Relaxed point defects in BiTeSe (C2/m)

Each is one defect in a periodic cell, named by the atoms that it adds and removes. Nearby atoms may have rearranged, and its site needn't be the most stable one. Unless it was free, the lattice is the bulk crystal's, which may come from another functional.

One Se vacancy (Bi16Se15Te16, charge +2), relaxed in r2SCAN+rVV10:
47
Lattice="1.5524 8.6668 -5.7435 1.5524 -8.6668 -5.7435 -14.3931 0 -5.3771" pbc="T T T"
Bi -9.221 0.073 -15.434
Te -5.904 0.016 -12.335
Se -9.276 -4.828 -12.174
Te -10.741 0.804 -12.146
Bi -7.894 2.415 -11.998
Se -9.449 4.827 -11.819
Te -11.593 -3.075 -11.715
Bi -7.941 -2.339 -11.717
Te -12.716 2.475 -11.137
Se -0.57 0.029 -10.585
Bi -2.513 -2.093 -10.406
Bi -2.512 2.222 -10.443
Te -12.906 6.525 -10.218
Te -4.732 0.089 -9.833
Te -4.694 4.336 -9.701
Te -4.643 -4.303 -9.631
Bi -10.706 4.358 -9.361
Bi -11.166 0.144 -9.174
Bi -11.659 -4.372 -9.073
Se -9.422 -5.934 -9.026
Se -8.851 1.938 -9.019
Se -9.568 -2.157 -8.857
Se -9.086 6.561 -8.668
Bi -0.227 0.079 -7.861
Bi -0.128 -4.411 -7.817
Se -2.207 -6.274 -7.673
Se -2.007 -2.017 -7.72
Se -2.195 2.005 -7.725
Bi -0.339 4.433 -7.717
Se -2.315 6.383 -7.691
Te -6.337 -0.012 -6.705
Te -6.897 -4.603 -6.637
Te -6.955 4.898 -6.516
Bi -8.57 2.191 -6.339
Bi -8.782 -2.123 -6.226
Se -10.622 0.097 -6.079
Te 1.236 -6.688 -5.179
Te 0.806 -1.491 -5.077
Se -2.054 -4.313 -4.671
Bi -4.109 -2.157 -4.657
Se -2.05 4.321 -4.749
Se -2.151 0.029 -4.638
Bi -4.09 2.176 -4.634
Te -6.218 -0.018 -3.903
Te 0.462 1.995 -2.125
Te 0.409 -2.104 -1.937
Bi -1.897 -0.004 -1.946

One Se vacancy (Bi16Se15Te16), loosely relaxed in r2SCAN+rVV10:
47
Lattice="1.5524 8.6668 -5.7435 1.5524 -8.6668 -5.7435 -14.3931 0 -5.3771" pbc="T T T"
Bi -8.382 0.021 -15.605
Se -9.784 4.236 -12.982
Bi -8.028 1.868 -12.77
Bi -6.611 -2.804 -12.366
Te -5.405 0.026 -12.425
Te -12.403 -6.874 -10.233
Te -12.876 -2.03 -10.164
Te -12.583 2.275 -10.219
Te -12.099 6.592 -10.101
Bi -10.427 -0.043 -10.035
Bi -10.646 -4.333 -9.942
Se -0.812 -4.23 -9.857
Bi -2.79 -1.971 -9.865
Se -0.774 0.202 -9.883
Bi -2.749 2.412 -9.882
Te -5.047 -4.117 -9.692
Te -4.954 0.292 -9.713
Se -8.272 1.895 -9.621
Bi -10.132 4.177 -9.64
Te -5.04 4.506 -9.61
Se -8.673 -2.24 -9.472
Se -8.395 -5.963 -9.347
Se -8.156 6.34 -9.314
Te 1.605 -2.072 -7.557
Te 1.527 2.362 -7.589
Se -10.873 0.08 -7.264
Bi -0.613 -4.161 -7.157
Se -2.627 -2.02 -7.167
Bi -0.578 0.141 -7.195
Se -2.616 2.222 -7.175
Se -2.63 -6.388 -7.065
Bi -0.673 4.471 -7.063
Se -2.644 6.673 -7.114
Bi -8.498 1.606 -6.88
Se -10.303 3.901 -6.894
Bi -9.212 -2.471 -6.801
Te -6.557 -0.786 -6.703
Te -5.996 3.882 -6.641
Te -7.266 -4.829 -6.499
Bi -4.322 -1.97 -4.071
Te -6.767 0.234 -4.132
Se -2.362 0.165 -4.071
Se -2.324 -3.978 -4.036
Bi -4.325 2.29 -4.007
Te 0.034 2.299 -1.788
Te 0.033 -2.081 -1.657
Bi -2.17 0.146 -1.342

One Se vacancy (Bi16Se15Te16, charge -2), loosely relaxed in r2SCAN+rVV10:
47
Lattice="1.5524 8.6668 -5.7435 1.5524 -8.6668 -5.7435 -14.3931 0 -5.3771" pbc="T T T"
Bi -8.448 0.07 -15.631
Se -9.675 4.218 -13.005
Bi -7.828 1.871 -12.915
Te -12.263 -2.347 -12.712
Te -5.255 0.01 -12.624
Bi -10.522 -0.023 -10.078
Bi -10.785 -4.305 -10.012
Te -4.367 0.472 -10.028
Se -8.312 1.75 -9.991
Te -4.775 4.122 -9.978
Te -12.689 2.374 -9.852
Bi -2.087 2.39 -9.93
Te -12.139 6.517 -9.854
Te -12.539 -6.985 -9.838
Se -8.817 -2.28 -9.789
Se -0.206 0.113 -9.799
Bi -9.956 4.253 -9.788
Se -8.529 -5.972 -9.706
Bi -2.402 -1.965 -9.733
Se -8.016 6.231 -9.741
Te -5.175 -3.291 -9.562
Se -10.746 0.132 -7.288
Se -2.588 1.582 -7.165
Bi -0.257 0.155 -7.053
Bi -8.261 1.619 -7.149
Te 1.186 2.896 -7.144
Se -3.486 6.759 -7.064
Bi -0.358 -4.197 -6.951
Se -2.183 -2.049 -6.954
Te -5.415 3.128 -6.97
Se -2.816 -5.895 -6.863
Te -7.015 -4.783 -6.893
Bi -9.091 -2.487 -6.938
Se -9.738 4.073 -6.93
Te 0.753 6.496 -6.949
Te -6.364 -0.884 -6.79
Bi -1.49 4.45 -6.779
Bi -7.261 5.499 -6.77
Te 1.261 -2.138 -4.674
Te -7.289 0.372 -4.432
Se -3.045 0.543 -4.143
Bi -4.657 -1.88 -4.047
Bi -5.042 2.647 -4.025
Se -2.449 4.116 -3.951
Se -2.319 -3.317 -3.657
Te -0.204 1.783 -1.459
Bi -2.893 0.262 -1.348

As in place of one Se atom (AsBi16Se15Te16, charge +1), relaxed in r2SCAN+rVV10:
48
Lattice="1.5524 8.6668 -5.7435 1.5524 -8.6668 -5.7435 -14.3931 0 -5.3771" pbc="T T T"
Te -11.042 -2.478 -14.785
As -9.299 -1.107 -13.298
Te -12.169 2.228 -12.913
Bi -8.08 2.171 -12.498
Te -5.837 -0.145 -12.399
Se -9.513 4.713 -12.217
Te -11.961 -2.19 -11.891
Bi -7.586 -2.667 -11.586
Bi -10.689 -8.27 -10.536
Bi -2.201 2.051 -10.273
Bi -2.326 -2.175 -10.21
Se -0.155 -0.29 -10.11
Te -12.635 2.493 -10.102
Te -4.857 -4.106 -10.024
Te -4.61 3.994 -10.024
Te -4.504 0.061 -9.903
Bi -10.955 -0.061 -9.634
Se -9.45 -6.016 -9.517
Se -8.466 1.829 -9.522
Bi -11.764 -3.95 -9.426
Bi -10.252 4.229 -9.429
Se -9.248 -2.396 -9.183
Se -8.935 7.385 -9.138
Bi -0.1 -4.338 -7.656
Se -2.342 -6.041 -7.553
Se -2.091 -2.158 -7.463
Se -2.118 1.968 -7.542
Se -2.356 6.288 -7.458
Bi -0.129 -0.072 -7.399
Bi -0.36 4.278 -7.159
Te -6.451 4.699 -7.056
Te -7.093 -4.912 -6.887
Te -6.142 -0.392 -6.769
Se -10.377 0.149 -6.802
Bi -8.182 2.173 -6.84
Te 1.789 6.739 -6.734
Se -10.533 3.664 -6.639
Bi -8.802 -2.279 -6.449
Te 0.109 -5.607 -4.935
Se -2.157 4.057 -4.681
Bi -4.25 2.179 -4.469
Bi -4.256 -2.012 -4.403
Se -2.326 0.085 -4.418
Se -1.987 -4.128 -4.175
Te -6.572 -0.16 -4.006
Te 0.846 -1.542 -3.884
Te 0.368 1.994 -1.676
Bi -1.983 0.066 -1.624

As in place of one Se atom (AsBi16Se15Te16, charge -1), relaxed in r2SCAN+rVV10:
48
Lattice="1.5524 8.6668 -5.7435 1.5524 -8.6668 -5.7435 -14.3931 0 -5.3771" pbc="T T T"
Bi -8.264 0.078 -15.577
Te -10.405 -1.914 -15.122
As -9.383 -0.632 -13.052
Bi -7.674 2.261 -12.774
Se -9.677 4.327 -12.739
Te -5.318 0.064 -12.555
Bi -7.443 -2.177 -11.894
Te -4.925 -3.954 -10.177
Te -12.571 -6.895 -10.052
Bi -2.341 2.222 -9.963
Te -12.668 3.018 -10.032
Te -4.935 4.221 -9.955
Bi -11.122 -4.152 -9.864
Bi -2.449 -2.05 -9.925
Te -4.657 0.211 -9.891
Se -9.244 -1.893 -9.778
Se -0.328 0.071 -9.801
Bi -11.157 0.217 -9.804
Se -8.488 1.81 -9.836
Se -8.701 -5.661 -9.708
Bi -9.877 4.458 -9.737
Se -7.855 6.597 -9.705
Te 1.805 2.233 -7.305
Se -2.454 -2.119 -7.201
Se -2.362 1.922 -7.167
Bi -0.509 4.404 -7.171
Se -2.762 6.223 -7.171
Te 1.505 6.661 -7.153
Bi -0.687 -4.443 -7.104
Bi -0.391 -0.021 -7.093
Se -10.747 0.265 -7.126
Bi -8.23 1.848 -7.11
Se -2.882 -6.496 -7.04
Te 1.831 -2.638 -6.987
Se -10.087 4.027 -6.97
Te -6.977 -4.516 -6.949
Bi -9.169 -2.239 -6.781
Te -5.569 3.496 -6.76
Te -6.437 -0.71 -6.718
Te 0.941 -1.957 -4.249
Se -2.548 0.159 -4.151
Se -2.276 -3.953 -4.146
Bi -4.459 -2.104 -4.137
Te -6.755 0.169 -4.122
Bi -4.471 2.274 -4.094
Se -2.279 4.249 -4.09
Te -0.137 1.892 -1.655
Bi -2.439 -0.064 -1.416

One interstitial H atom (Bi16HSe16Te16, charge +1), loosely relaxed in r2SCAN+rVV10:
49
Lattice="1.5524 8.6668 -5.7435 1.5524 -8.6668 -5.7435 -14.3931 0 -5.3771" pbc="T T T"
Te -11.037 -1.821 -15.365
Te -4.193 0.24 -13.791
Se -8.669 -0.045 -13.291
Bi -6.863 2.151 -13.098
Bi -6.69 -2.055 -12.73
Bi 0.239 -0.023 -12.276
Te -4.718 0.352 -10.952
Se -8.396 -1.737 -10.354
Se -8.593 2.298 -10.401
Te -5.312 -3.786 -10.347
Bi -10.31 -4.302 -10.204
Bi -10.658 0.204 -10.169
Se -8.307 -6.305 -10.12
Bi -10.413 4.521 -10.002
Se -8.414 6.529 -9.952
Te -12.47 -6.362 -9.798
Bi -2.95 -1.91 -9.681
Te -12.582 -2.118 -9.513
Bi -2.696 2.293 -9.455
Te -12.725 2.395 -9.538
Se -0.664 0.14 -9.315
Se -1.362 -4.429 -9.22
Te -5.189 4.28 -9.169
Bi -3.491 -6.382 -9.066
Se -1.023 4.61 -9.054
Te -6.665 -0.841 -8.62
Bi -7.909 1.885 -7.743
Se -10.427 -4.59 -7.5
Se -10.213 0.338 -7.482
Se -9.818 4.285 -7.33
H -4.358 7.373 -7.257
Te 1.147 -6.856 -7.038
Te 1.726 -2.285 -6.925
Te 1.273 2.529 -6.902
Te 0.782 6.392 -6.799
Se -2.806 1.583 -6.715
Bi -0.78 -4.397 -6.563
Bi -8.583 -2.178 -6.626
Bi -0.539 -0.139 -6.645
Se -2.581 -2.158 -6.539
Se -3.34 6.485 -6.459
Bi -1.214 4.062 -6.375
Se -2.934 -6.174 -6.326
Te -6.324 -4.216 -6.257
Te -5.16 3.238 -6.201
Te -6.809 -0.166 -5.358
Bi -4.575 -2.15 -4.492
Bi -11.79 0.123 -4.528
Se -3.164 0.224 -3.575

One interstitial H atom (Bi16HSe16Te16, charge -1), loosely relaxed in r2SCAN+rVV10:
49
Lattice="1.5524 8.6668 -5.7435 1.5524 -8.6668 -5.7435 -14.3931 0 -5.3771" pbc="T T T"
Bi -9.085 0.254 -15.328
Te -12.326 -3.104 -12.738
Se -9.215 -0.41 -12.628
Te -5.207 0.396 -12.475
Se -8.801 -4.547 -12.444
Bi -6.96 -2.194 -12.416
Se -9.701 4.481 -12.4
Te -11.619 1.371 -12.055
Bi -7.777 2.221 -12.149
H -8.834 -5.196 -10.663
Bi -2.548 -2.231 -10.243
Se -0.239 -0.512 -10.249
Bi -1.878 1.956 -10.095
Te -13.025 2.988 -10.123
Te -4.208 4.208 -10.072
Te -5.119 -4.112 -9.951
Te 2.666 2.083 -9.944
Bi -11.807 -3.633 -9.803
Te -4.442 0.328 -9.823
Te -12.685 6.645 -9.766
Bi -10.395 4.629 -9.682
Se -9.546 -1.841 -9.516
Se -8.629 2.02 -9.392
Se -8.47 6.891 -9.376
Se -9.456 -5.554 -9.225
Bi -11.211 0.452 -9.228
Se -2.29 5.722 -7.651
Bi -0.794 -4.5 -7.477
Se -2.31 -1.904 -7.527
Bi 0.007 4.256 -7.546
Se -2.95 -6.5 -7.435
Se -1.596 1.842 -7.363
Bi 0.275 -0.534 -7.328
Te 1.244 -6.763 -6.983
Te -6.134 4.472 -6.926
Te -7.063 -4.488 -6.797
Te -6.466 -0.47 -6.821
Bi -9.205 -2.112 -6.725
Bi -8.348 2.173 -6.669
Se -10.638 0.41 -6.425
Bi -3.714 -2.238 -4.666
Se -1.616 -4.177 -4.555
Se -2.439 4.142 -4.511
Te 0.669 -1.265 -4.364
Bi -4.473 2.019 -4.402
Se -2.259 0.365 -4.327
Te -6.314 -0.506 -4.064
Bi -2.497 -0.156 -1.537
Te 0.176 -1.748 -1.435

Sb in place of one Te atom (Bi16SbSe16Te15, charge +1), loosely relaxed in r2SCAN+rVV10:
48
Lattice="1.5524 8.6668 -5.7435 1.5524 -8.6668 -5.7435 -14.3931 0 -5.3771" pbc="T T T"
Bi -9.15 0.217 -15.566
Se -9.961 -0.644 -12.988
Sb -7.281 -0.401 -12.235
Te -11.145 1.521 -12.211
Bi -8.055 2.743 -12.086
Se -8.907 -4.638 -11.955
Te -12.085 -3.24 -11.761
Se -9.432 5.112 -11.803
Se -0.629 -0.245 -10.79
Bi -7.373 -2.867 -10.528
Bi -2.52 -2.296 -10.354
Bi -2.502 1.986 -10.431
Te -12.691 6.604 -10.351
Te -4.794 -0.118 -10.198
Te 2.504 1.811 -10.2
Te -4.588 4.208 -9.807
Te -4.648 -4.578 -9.706
Te -12.861 3.069 -9.534
Bi -11.128 0.639 -9.36
Se -9.512 -5.76 -9.12
Se -9.712 -2.055 -9.147
Se -8.685 2.319 -9.126
Bi -10.293 4.73 -9.068
Bi -11.89 -4.364 -9.028
Se -8.43 7.183 -8.795
Bi 0.111 -0.116 -8.129
Bi -0.097 4.301 -7.888
Se -2.452 -6.607 -7.754
Se -2.197 6.055 -7.766
Se -1.908 -1.952 -7.691
Se -1.799 1.815 -7.739
Bi -0.41 -4.555 -7.618
Te -5.983 -0.078 -7.109
Te -6.889 -4.758 -6.719
Bi -8.704 -1.846 -6.611
Te -6.553 4.867 -6.633
Se -10.455 0.343 -6.443
Bi -8.246 2.23 -6.444
Te 0.834 -1.174 -5.152
Se -2.013 -4.414 -4.8
Bi -4.058 -2.244 -4.737
Bi -4.068 2.008 -4.733
Se -2.082 -0.017 -4.612
Se -2.075 4.164 -4.628
Te -6.303 -0.197 -4.191
Te 0.461 -2.043 -2.067
Bi -2.036 -0.085 -1.903
Te 0.29 1.973 -1.571

Sb in place of one Te atom (Bi16SbSe16Te15, charge -1), loosely relaxed in r2SCAN+rVV10:
48
Lattice="1.5524 8.6668 -5.7435 1.5524 -8.6668 -5.7435 -14.3931 0 -5.3771" pbc="T T T"
Bi -9.642 -0.147 -15.065
Sb -5.286 -0.023 -12.926
Bi -7.445 2.168 -12.565
Se -9.366 4.555 -12.459
Bi -7.182 -2.419 -12.447
Se -9.231 -0.403 -12.361
Te -12.211 -2.362 -12.334
Te -3.996 0.308 -10.464
Te -4.291 4.072 -10.273
Te -4.828 -3.631 -10.224
Bi -1.711 2.133 -10.2
Bi -2.086 -2.131 -10.08
Se 0.112 -0.197 -9.994
Te -12.582 2.139 -9.767
Te -12.93 -1.555 -9.725
Te -12.913 5.991 -9.685
Bi -10.423 4.239 -9.578
Se -9.369 -6.457 -9.515
Bi -10.329 0.039 -9.544
Se -8.176 2.122 -9.468
Se -8.928 6.968 -9.453
Bi -11.143 -4.143 -9.401
Se -8.798 -2.557 -9.401
Se -2.449 1.436 -7.574
Bi -0.104 -4.389 -7.412
Se -3.277 6.687 -7.352
Se -2.555 -6.18 -7.34
Bi -1.676 4.429 -7.271
Te 0.823 6.025 -7.26
Te -6.618 -4.684 -7.171
Se -2.034 -2.407 -7.197
Te -6.037 -0.573 -7.209
Bi -0.131 -0.102 -7.222
Te 1.803 2.274 -7.184
Te -6.238 4.363 -7.149
Se -10.378 -0.004 -6.761
Bi -8.262 1.984 -6.778
Se -10.434 3.88 -6.806
Bi -8.556 -2.214 -6.661
Te 1.62 -7.106 -6.531
Te 0.071 -5.377 -4.652
Bi -4.712 -1.663 -4.594
Se -2.201 4.007 -4.538
Se -2.601 0.364 -4.419
Bi -4.531 2.367 -4.264
Se -1.968 -3.323 -3.997
Te -7.012 0.255 -3.878
Bi -2.471 0.011 -1.598
